Relaxed structures from a DFT study of Rh on Ga's site in InGaZnO4 (P2/m)

They can include metastable forms and reference structures, such as a clean host or a free molecule. Learned potentials proposed many of the starting structures, and made any amorphous part.

A periodic cell (Ga23In24O96RhZn24, net moment 2 μB), relaxed in DD-r2SCAN (24.7% exact exchange):
168
Lattice="-9.4467 3.2725 -8.5453 -1.9887 -9.8174 8.5453 -7.7065 6.545 8.5453" pbc="T T T"
O -11.386 4.917 -5.39
O -8.552 3.271 -5.268
In -10.436 -0.009 -4.264
In -7.581 1.636 -4.273
In -10.436 3.281 -4.266
O -6.616 -0.002 -3.278
O -12.328 3.274 -3.28
O -9.496 -1.64 -3.154
O -9.5 1.637 -3.157
Zn -12.368 0.009 -1.304
Zn -6.664 0.01 -1.306
Zn -12.365 3.274 -1.305
Zn -6.657 3.275 -1.308
Zn -12.365 6.543 -1.307
Ga -9.498 -1.635 -1.224
Ga -9.503 1.64 -1.227
Ga -3.793 1.654 -1.242
Ga -9.499 4.908 -1.226
Ga -15.207 8.179 -1.23
O -4.702 0.03 -1.054
O -10.401 -3.271 -1.031
O -10.402 0.002 -1.032
O -10.402 3.275 -1.035
O -7.665 -1.634 -0.92
O -13.386 1.643 -0.926
O -7.674 1.644 -0.923
O -13.375 4.907 -0.927
O -3.915 -1.634 0.848
O -9.476 -4.897 0.915
O -9.486 -1.632 0.917
O -9.493 1.642 0.921
O -3.768 1.647 0.923
O -15.182 4.892 0.922
O -9.487 4.906 0.926
O -15.198 8.179 0.921
O -6.761 -3.276 1.025
O -12.467 -3.237 1.021
O -12.467 0.012 1.027
O -6.77 0.012 1.033
O -0.953 0.14 0.961
O -12.46 3.272 1.03
O -6.757 3.273 1.035
O -12.463 6.542 1.032
Ga -7.651 -4.911 1.222
Ga -13.377 -1.614 1.221
Ga -7.654 -1.635 1.222
Rh -1.929 -1.64 1.178
Ga -13.372 1.643 1.226
Ga -7.666 1.645 1.234
Ga -13.357 4.905 1.231
Zn -10.467 -6.535 1.309
Zn -10.502 -3.269 1.296
Zn -4.807 -3.306 1.306
Zn -10.501 0.003 1.302
Zn -4.812 0.036 1.304
Zn -10.501 3.274 1.316
Zn -16.18 6.529 1.309
O -7.654 -4.908 3.152
O -13.376 -1.631 3.151
O -7.652 -1.638 3.15
O -1.93 -1.637 3.177
O -13.376 1.641 3.153
O -7.662 1.644 3.165
O -13.362 4.908 3.162
O -7.661 4.906 3.17
O -13.374 8.177 3.152
O -10.544 -3.274 3.269
O -4.821 -3.272 3.274
O -10.539 0.001 3.273
O -4.822 -0.001 3.272
O -16.262 3.275 3.27
O -10.539 3.274 3.289
O -4.83 3.272 3.274
O -16.258 6.545 3.277
O -10.539 6.54 3.288
In -6.713 -6.543 4.259
In -9.57 -4.908 4.27
In -3.853 -4.91 4.271
In -12.43 -3.268 4.271
In -6.713 -3.272 4.271
In -15.291 -1.635 4.264
In -9.572 -1.638 4.265
In -3.858 -1.636 4.279
In -12.432 -0.001 4.261
In -6.713 -0.001 4.267
In -15.291 1.636 4.267
In -9.572 1.635 4.289
In -3.853 1.639 4.269
In -12.43 3.271 4.283
In -6.715 3.271 4.289
In -15.288 4.907 4.269
In -9.57 4.907 4.29
In -12.43 6.545 4.28
O -8.599 -6.544 5.265
O -2.88 -6.54 5.269
O -14.319 -3.269 5.266
O -8.601 -3.273 5.265
O -2.881 -3.271 5.268
O -14.319 0 5.263
O -8.597 -0.01 5.265
O -14.324 3.273 5.265
O -8.605 3.274 5.3
O -5.779 -8.171 5.376
O -11.486 -4.905 5.387
O -5.771 -4.908 5.384
O -11.488 -1.637 5.383
O -5.771 -1.637 5.388
O -17.203 1.641 5.387
O -11.496 1.625 5.377
O -5.766 1.627 5.386
O -11.482 4.909 5.412
Zn -2.923 -6.524 7.24
Zn -8.643 -3.282 7.238
Zn -14.358 -0.005 7.234
Zn -8.64 -0.025 7.237
Zn -14.366 3.268 7.239
Ga -5.775 -4.902 7.313
Ga -11.489 -1.645 7.313
Ga -5.771 -1.636 7.319
Ga -17.201 1.638 7.317
Ga -11.496 1.618 7.305
Ga -5.759 1.63 7.316
Zn -8.629 3.232 7.278
Ga -11.536 4.909 7.335
Zn -8.632 6.58 7.278
O -6.683 -6.532 7.517
O -12.391 -3.277 7.512
O -6.678 -3.269 7.512
O -18.087 -0.003 7.498
O -12.396 -0.015 7.518
O -6.674 0 7.517
O -12.404 3.243 7.488
O -6.648 3.268 7.5
O -3.96 -8.144 7.593
O -9.66 -4.912 7.623
O -3.945 -4.891 7.618
O -9.661 -1.654 7.619
O -15.366 -1.64 7.628
O -15.37 1.63 7.618
O -9.674 1.594 7.594
O -9.673 4.906 7.684
O -5.76 -4.902 9.466
O -11.476 -1.647 9.47
O -5.755 -1.639 9.463
O -11.472 1.627 9.467
O -8.656 3.129 9.506
O -8.742 -3.287 9.58
O -14.456 -0.001 9.578
O -8.739 -0.041 9.577
Ga -3.928 -8.129 9.773
Zn -6.779 -6.535 9.845
Ga -9.647 -4.914 9.784
Zn -6.777 -3.27 9.849
Ga -9.649 -1.662 9.781
Ga -15.354 -1.639 9.768
Zn -12.49 -0.011 9.845
Zn -6.772 -0.003 9.842
Ga -9.643 1.582 9.775
Zn -12.49 -3.278 9.859
O -9.651 -1.65 11.712
O -9.644 1.63 11.702
O -6.821 -3.27 11.821
O -12.526 -0.002 11.818
In -8.705 -3.275 12.836
In -11.561 -1.638 12.834
In -8.701 -0.004 12.817
O -10.595 -3.279 13.846
O -7.751 -4.911 13.931

A periodic cell (Ga23In24O96RhZn24, charge +2), relaxed in r2SCAN:
168
Lattice="-9.5138 3.2959 -8.5977 -2.0024 -9.8877 8.5977 -7.7605 6.5918 8.5977" pbc="T T T"
O -11.459 4.938 -5.441
O -8.623 3.299 -5.318
In -10.498 -0.022 -4.251
In -7.633 1.648 -4.292
In -10.5 3.316 -4.258
O -6.638 -0.003 -3.282
O -12.417 3.294 -3.3
O -9.557 -1.665 -3.163
O -9.56 1.649 -3.176
Zn -12.459 0.002 -1.302
Zn -6.708 -0.001 -1.306
Zn -12.461 3.295 -1.307
Zn -6.699 3.297 -1.308
Zn -12.458 6.591 -1.309
Ga -9.571 -1.647 -1.214
Ga -9.568 1.647 -1.223
Ga -3.807 1.645 -1.221
Ga -9.567 4.948 -1.226
Ga -15.332 8.234 -1.228
O -10.484 0.001 -1.055
O -10.485 -3.296 -1.02
O -10.483 3.298 -1.044
O -7.72 -1.647 -0.916
O -4.702 -0.04 -0.939
O -7.717 1.647 -0.927
O -13.479 1.65 -0.937
O -13.482 4.944 -0.922
O -9.559 -4.928 0.933
O -9.564 -1.633 0.922
O -9.562 1.643 0.913
O -3.816 1.666 0.935
O -15.313 4.922 0.93
O -9.555 4.938 0.927
O -15.306 8.234 0.944
O -12.548 -3.266 1.035
O -6.806 -3.288 1.033
O -12.548 0.009 1.022
O -6.806 0.005 1.027
O -12.553 3.289 1.032
O -6.794 3.292 1.026
O -12.555 6.586 1.038
O -3.744 -1.64 1.074
O -1.038 -0.029 1.059
Ga -7.709 -4.945 1.237
Ga -13.469 -1.62 1.241
Ga -7.723 -1.64 1.241
Rh -1.936 -1.65 1.211
Ga -13.466 1.646 1.231
Ga -7.72 1.657 1.228
Ga -13.458 4.934 1.221
Zn -10.495 -6.586 1.325
Zn -4.871 -3.365 1.323
Zn -10.573 -3.275 1.319
Zn -10.584 0.007 1.322
Zn -4.876 0.08 1.324
Zn -10.579 3.291 1.283
Zn -16.248 6.575 1.334
O -7.707 -4.943 3.173
O -13.469 -1.639 3.18
O -7.715 -1.638 3.177
O -1.93 -1.649 3.188
O -13.47 1.637 3.178
O -7.714 1.651 3.172
O -13.472 4.94 3.168
O -7.699 4.941 3.158
O -13.467 8.251 3.173
O -10.618 -3.288 3.293
O -4.857 -3.288 3.278
O -10.627 0.007 3.302
O -4.861 0 3.281
O -16.367 3.286 3.312
O -10.618 3.286 3.269
O -4.854 3.298 3.293
O -16.374 6.582 3.292
O -10.617 6.601 3.268
In -9.628 4.943 4.217
In -6.76 -6.59 4.319
In -9.635 -4.933 4.299
In -3.885 -4.947 4.311
In -12.514 -3.281 4.304
In -6.768 -3.292 4.304
In -15.394 -1.648 4.311
In -9.643 -1.64 4.313
In -3.903 -1.646 4.322
In -12.519 0.004 4.324
In -6.772 0.005 4.312
In -15.393 1.64 4.322
In -9.643 1.651 4.289
In -3.885 1.652 4.306
In -12.522 3.284 4.256
In -6.759 3.296 4.286
In -15.386 4.932 4.32
In -12.521 6.6 4.252
O -8.668 -6.589 5.308
O -2.906 -6.603 5.317
O -14.415 -3.303 5.309
O -8.665 -3.289 5.312
O -2.903 -3.292 5.299
O -14.418 -0.004 5.329
O -8.673 0.021 5.325
O -14.39 3.291 5.33
O -8.675 3.317 5.298
O -5.802 -8.271 5.449
O -11.565 -4.93 5.427
O -5.809 -4.938 5.423
O -11.569 -1.64 5.438
O -5.816 -1.643 5.423
O -17.334 1.625 5.446
O -5.819 1.656 5.431
O -11.552 4.943 5.385
O -11.559 1.682 5.458
Zn -8.688 3.273 7.234
Ga -11.592 4.944 7.245
Zn -8.689 6.608 7.234
Zn -2.942 -6.584 7.297
Zn -8.698 -3.294 7.292
Zn -14.46 -0.001 7.306
Zn -8.698 -0.006 7.301
Zn -14.468 3.298 7.302
Ga -5.811 -4.94 7.369
Ga -5.815 -1.651 7.374
Ga -11.568 -1.644 7.376
Ga -5.817 1.637 7.371
Ga -17.333 1.651 7.379
Ga -11.566 1.654 7.383
O -6.719 -6.598 7.562
O -12.486 -3.292 7.578
O -6.725 -3.297 7.563
O -18.263 -0.005 7.629
O -12.477 0.013 7.58
O -6.729 -0.004 7.569
O -6.747 3.291 7.622
O -3.95 -8.263 7.744
O -9.721 -4.942 7.676
O -3.963 -4.943 7.667
O -15.489 -1.652 7.683
O -9.72 -1.645 7.683
O -15.483 1.65 7.689
O -12.46 3.337 7.671
O -9.753 4.94 7.746
O -9.708 1.671 7.754
O -5.797 -4.939 9.518
O -5.795 -1.655 9.521
O -11.554 -1.648 9.527
O -11.572 1.635 9.547
O -8.787 -3.304 9.631
O -14.556 0.001 9.624
O -8.782 -0.028 9.644
O -8.791 3.322 9.673
Ga -3.99 -8.15 9.847
Ga -9.707 -4.946 9.806
Ga -15.451 -1.651 9.825
Ga -9.707 -1.674 9.83
Zn -6.838 -6.557 9.912
Zn -12.578 -3.299 9.878
Zn -6.817 -3.295 9.913
Zn -12.594 -0.029 9.917
Zn -6.807 -0.023 9.93
Ga -9.742 1.559 9.856
O -9.712 -1.655 11.777
O -9.703 1.647 11.767
O -6.854 -3.3 11.897
O -12.625 -0.001 11.898
In -8.757 -3.303 12.885
In -11.641 -1.65 12.885
In -8.757 -0.018 12.915
O -10.677 -3.319 13.896
O -7.829 -4.949 14.04

A periodic cell (Ga23In24O96RhZn24, charge +1, net moment 1 μB), relaxed in r2SCAN:
168
Lattice="-9.5138 3.2959 -8.5977 -2.0024 -9.8877 8.5977 -7.7605 6.5918 8.5977" pbc="T T T"
O -11.472 4.969 -5.414
O -8.62 3.301 -5.32
In -10.499 -0.02 -4.268
In -7.637 1.648 -4.3
In -10.501 3.317 -4.274
O -6.646 -0.002 -3.284
O -12.412 3.293 -3.298
O -9.555 -1.659 -3.161
O -9.555 1.65 -3.171
Zn -12.454 0.013 -1.31
Zn -6.691 -0.001 -1.307
Zn -12.455 3.295 -1.31
Zn -6.703 3.298 -1.315
Zn -12.466 6.594 -1.299
Ga -9.563 -1.644 -1.216
Ga -9.561 1.648 -1.226
Ga -3.815 1.662 -1.235
Ga -9.569 4.946 -1.226
Ga -15.345 8.236 -1.225
O -10.484 -3.29 -1.022
O -10.48 0.003 -1.042
O -4.697 -0.02 -0.973
O -10.48 3.295 -1.038
O -7.711 -1.645 -0.918
O -7.709 1.645 -0.924
O -13.478 1.655 -0.931
O -13.48 4.939 -0.923
O -9.552 -4.926 0.929
O -9.549 -1.636 0.922
O -9.55 1.645 0.918
O -3.811 1.682 0.929
O -15.312 4.921 0.931
O -9.558 4.94 0.927
O -15.337 8.234 0.937
O -6.777 -3.29 1.027
O -12.55 -3.247 1.029
O -3.714 -1.64 0.965
O -12.545 0.016 1.029
O -6.777 0.001 1.029
O -1.051 0.12 1.025
O -12.548 3.294 1.034
O -6.795 3.294 1.03
O -12.562 6.589 1.034
Ga -7.7 -4.938 1.228
Rh -1.845 -1.651 1.187
Ga -13.472 -1.611 1.238
Ga -7.7 -1.643 1.228
Ga -7.704 1.648 1.227
Ga -13.466 1.653 1.232
Ga -13.462 4.936 1.227
Zn -10.547 -6.57 1.31
Zn -10.573 -3.276 1.311
Zn -4.812 -3.334 1.302
Zn -10.574 0.006 1.313
Zn -4.816 0.046 1.305
Zn -10.574 3.29 1.297
Zn -16.302 6.563 1.319
O -7.704 -4.938 3.165
O -13.476 -1.635 3.179
O -7.706 -1.645 3.166
O -1.892 -1.649 3.186
O -13.474 1.646 3.176
O -7.708 1.646 3.17
O -13.465 4.94 3.175
O -7.707 4.938 3.169
O -13.477 8.243 3.167
O -10.622 -3.289 3.288
O -4.842 -3.287 3.269
O -10.622 0.003 3.293
O -4.844 -0.002 3.273
O -16.371 3.29 3.306
O -10.615 3.288 3.282
O -4.86 3.302 3.296
O -16.373 6.582 3.29
O -10.619 6.592 3.281
In -6.765 -6.589 4.3
In -9.636 -4.935 4.29
In -3.882 -4.947 4.304
In -12.52 -3.279 4.313
In -6.755 -3.292 4.291
In -15.401 -1.644 4.311
In -9.639 -1.646 4.298
In -3.878 -1.646 4.298
In -12.522 0.004 4.309
In -6.757 -0.002 4.292
In -15.395 1.645 4.316
In -9.64 1.643 4.297
In -3.882 1.655 4.308
In -12.517 3.289 4.279
In -6.762 3.292 4.296
In -15.389 4.936 4.314
In -9.631 4.94 4.26
In -12.521 6.595 4.274
O -8.668 -6.588 5.301
O -2.908 -6.598 5.315
O -14.425 -3.289 5.321
O -8.658 -3.293 5.301
O -2.899 -3.289 5.299
O -14.423 0 5.324
O -8.659 0 5.305
O -14.399 3.295 5.326
O -8.67 3.299 5.309
O -5.824 -8.255 5.429
O -11.562 -4.932 5.428
O -5.808 -4.938 5.415
O -11.567 -1.641 5.431
O -5.802 -1.646 5.414
O -17.33 1.635 5.443
O -5.812 1.645 5.425
O -11.575 1.663 5.436
O -11.545 4.942 5.421
Zn -2.945 -6.564 7.292
Zn -8.701 -3.303 7.281
Zn -14.47 -0.005 7.302
Zn -8.7 -0.03 7.284
Zn -8.694 3.231 7.266
Zn -14.45 3.3 7.301
Ga -11.551 4.945 7.313
Zn -8.696 6.65 7.268
Ga -5.813 -4.934 7.361
Ga -11.573 -1.652 7.371
Ga -5.811 -1.65 7.363
Ga -11.573 1.635 7.368
Ga -5.813 1.634 7.368
Ga -17.328 1.656 7.38
O -6.73 -6.582 7.555
O -12.491 -3.297 7.572
O -6.729 -3.292 7.558
O -18.253 0.005 7.606
O -12.491 -0.004 7.573
O -6.729 -0.008 7.565
O -12.453 3.317 7.633
O -6.735 3.282 7.596
O -3.975 -8.21 7.673
O -9.724 -4.946 7.675
O -3.968 -4.922 7.665
O -15.501 -1.65 7.689
O -9.726 -1.665 7.675
O -9.73 1.612 7.678
O -15.477 1.655 7.684
O -9.682 4.939 7.723
O -5.801 -4.934 9.519
O -11.56 -1.656 9.525
O -5.797 -1.655 9.521
O -11.566 1.618 9.534
O -8.791 -3.313 9.634
O -14.565 -0.004 9.626
O -8.787 -0.05 9.639
O -8.802 3.172 9.628
Ga -9.712 -4.951 9.819
Ga -15.48 -1.651 9.823
Ga -9.714 -1.684 9.834
Ga -3.985 -8.138 9.856
Zn -6.837 -6.559 9.913
Zn -12.586 -3.301 9.894
Zn -6.821 -3.292 9.914
Zn -12.598 -0.029 9.911
Zn -6.815 -0.02 9.921
Ga -9.737 1.544 9.86
O -9.718 -1.662 11.78
O -9.714 1.624 11.787
O -6.862 -3.296 11.897
O -12.625 -0.005 11.892
In -8.764 -3.302 12.897
In -11.646 -1.651 12.899
In -8.761 -0.016 12.915
O -10.676 -3.31 13.909
O -7.83 -4.947 14.037

A periodic cell (Ga23In24O96RhZn24, net moment 2 μB), relaxed in r2SCAN:
168
Lattice="-9.5138 3.2959 -8.5977 -2.0024 -9.8877 8.5977 -7.7605 6.5918 8.5977" pbc="T T T"
O -11.466 4.951 -5.427
O -8.612 3.294 -5.307
In -10.51 -0.009 -4.288
In -7.635 1.648 -4.299
In -10.51 3.304 -4.29
O -6.663 -0.002 -3.292
O -12.417 3.299 -3.291
O -9.563 -1.652 -3.17
O -9.564 1.648 -3.171
Zn -12.456 0.009 -1.308
Zn -6.712 0.01 -1.311
Zn -12.453 3.298 -1.31
Zn -6.705 3.299 -1.313
Zn -12.453 6.59 -1.313
Ga -9.566 -1.647 -1.227
Ga -9.57 1.651 -1.23
Ga -3.821 1.666 -1.245
Ga -9.567 4.943 -1.23
Ga -15.315 8.237 -1.235
O -4.741 0.03 -1.053
O -10.48 -3.295 -1.031
O -10.48 0.002 -1.033
O -10.481 3.299 -1.036
O -7.716 -1.646 -0.923
O -13.478 1.655 -0.928
O -7.725 1.656 -0.925
O -13.467 4.943 -0.929
O -9.546 -4.934 0.919
O -9.555 -1.644 0.921
O -3.946 -1.646 0.853
O -9.562 1.653 0.924
O -3.798 1.659 0.926
O -15.294 4.929 0.925
O -9.557 4.941 0.929
O -15.308 8.238 0.924
O -12.549 -3.261 1.023
O -6.803 -3.299 1.026
O -12.549 0.012 1.028
O -6.811 0.012 1.035
O -0.952 0.139 0.957
O -12.543 3.295 1.031
O -6.799 3.296 1.037
O -12.545 6.589 1.034
Ga -7.704 -4.946 1.226
Rh -1.944 -1.652 1.187
Ga -13.47 -1.626 1.224
Ga -7.706 -1.647 1.226
Ga -13.465 1.655 1.229
Ga -7.718 1.656 1.237
Ga -13.451 4.941 1.233
Zn -10.542 -6.584 1.314
Zn -10.575 -3.293 1.301
Zn -4.838 -3.33 1.31
Zn -10.574 0.002 1.307
Zn -4.843 0.037 1.308
Zn -10.574 3.297 1.321
Zn -16.295 6.578 1.315
O -7.709 -4.943 3.168
O -13.471 -1.643 3.167
O -7.706 -1.65 3.167
O -1.944 -1.649 3.203
O -13.471 1.653 3.168
O -7.717 1.656 3.181
O -13.458 4.943 3.177
O -7.715 4.941 3.187
O -13.469 8.237 3.168
O -10.617 -3.298 3.282
O -4.855 -3.295 3.287
O -10.613 0.001 3.286
O -4.855 -0.001 3.284
O -16.376 3.298 3.283
O -10.613 3.298 3.302
O -4.864 3.295 3.287
O -16.373 6.592 3.291
O -10.612 6.587 3.301
In -6.761 -6.59 4.285
In -9.638 -4.943 4.296
In -3.88 -4.945 4.296
In -12.518 -3.292 4.297
In -6.76 -3.296 4.297
In -15.398 -1.647 4.29
In -9.639 -1.65 4.291
In -3.885 -1.647 4.307
In -12.52 -0.001 4.288
In -6.76 -0.001 4.292
In -15.399 1.648 4.293
In -9.64 1.647 4.316
In -3.88 1.65 4.294
In -12.518 3.294 4.306
In -6.762 3.294 4.315
In -15.396 4.942 4.295
In -9.637 4.942 4.316
In -12.518 6.593 4.304
O -8.66 -6.591 5.305
O -2.9 -6.587 5.308
O -14.42 -3.292 5.304
O -8.661 -3.297 5.304
O -2.903 -3.296 5.309
O -14.421 0 5.302
O -8.657 -0.01 5.304
O -14.425 3.296 5.304
O -8.666 3.297 5.34
O -5.82 -8.23 5.413
O -11.566 -4.94 5.424
O -5.811 -4.943 5.42
O -11.568 -1.648 5.42
O -5.811 -1.648 5.424
O -11.577 1.637 5.414
O -5.806 1.639 5.421
O -17.324 1.653 5.423
O -11.565 4.944 5.445
Zn -2.943 -6.571 7.287
Zn -8.704 -3.305 7.285
Zn -14.46 -0.004 7.282
Zn -8.701 -0.025 7.284
Zn -14.468 3.291 7.286
Zn -8.69 3.256 7.326
Zn -8.693 6.626 7.326
Ga -5.816 -4.937 7.362
Ga -11.571 -1.657 7.362
Ga -5.813 -1.647 7.368
Ga -17.323 1.649 7.365
Ga -11.578 1.63 7.354
Ga -5.801 1.643 7.365
Ga -11.619 4.944 7.378
O -18.219 -0.003 7.548
O -12.497 3.266 7.542
O -6.699 3.292 7.55
O -3.985 -8.201 7.644
O -6.736 -6.578 7.569
O -12.484 -3.301 7.564
O -6.731 -3.292 7.563
O -12.489 -0.015 7.569
O -6.726 0.001 7.569
O -9.74 1.605 7.645
O -9.725 -4.947 7.673
O -3.97 -4.926 7.668
O -15.47 -1.652 7.677
O -9.726 -1.666 7.669
O -15.476 1.642 7.668
O -9.74 4.94 7.724
O -5.803 -4.937 9.522
O -11.559 -1.659 9.524
O -5.799 -1.651 9.518
O -11.556 1.638 9.523
O -8.798 -3.31 9.634
O -14.552 -0.001 9.632
O -8.795 -0.041 9.631
O -8.708 3.152 9.554
Ga -3.954 -8.189 9.828
Ga -9.714 -4.95 9.84
Ga -15.461 -1.651 9.824
Ga -9.716 -1.673 9.837
Ga -9.71 1.594 9.831
Zn -6.826 -6.582 9.903
Zn -12.577 -3.301 9.917
Zn -6.824 -3.293 9.907
Zn -12.577 -0.011 9.903
Zn -6.819 -0.003 9.899
O -9.72 -1.662 11.781
O -9.712 1.643 11.77
O -6.868 -3.293 11.886
O -12.613 -0.003 11.884
In -8.766 -3.299 12.915
In -11.643 -1.65 12.913
In -8.762 -0.004 12.894
O -10.67 -3.302 13.938
O -7.804 -4.946 14.019
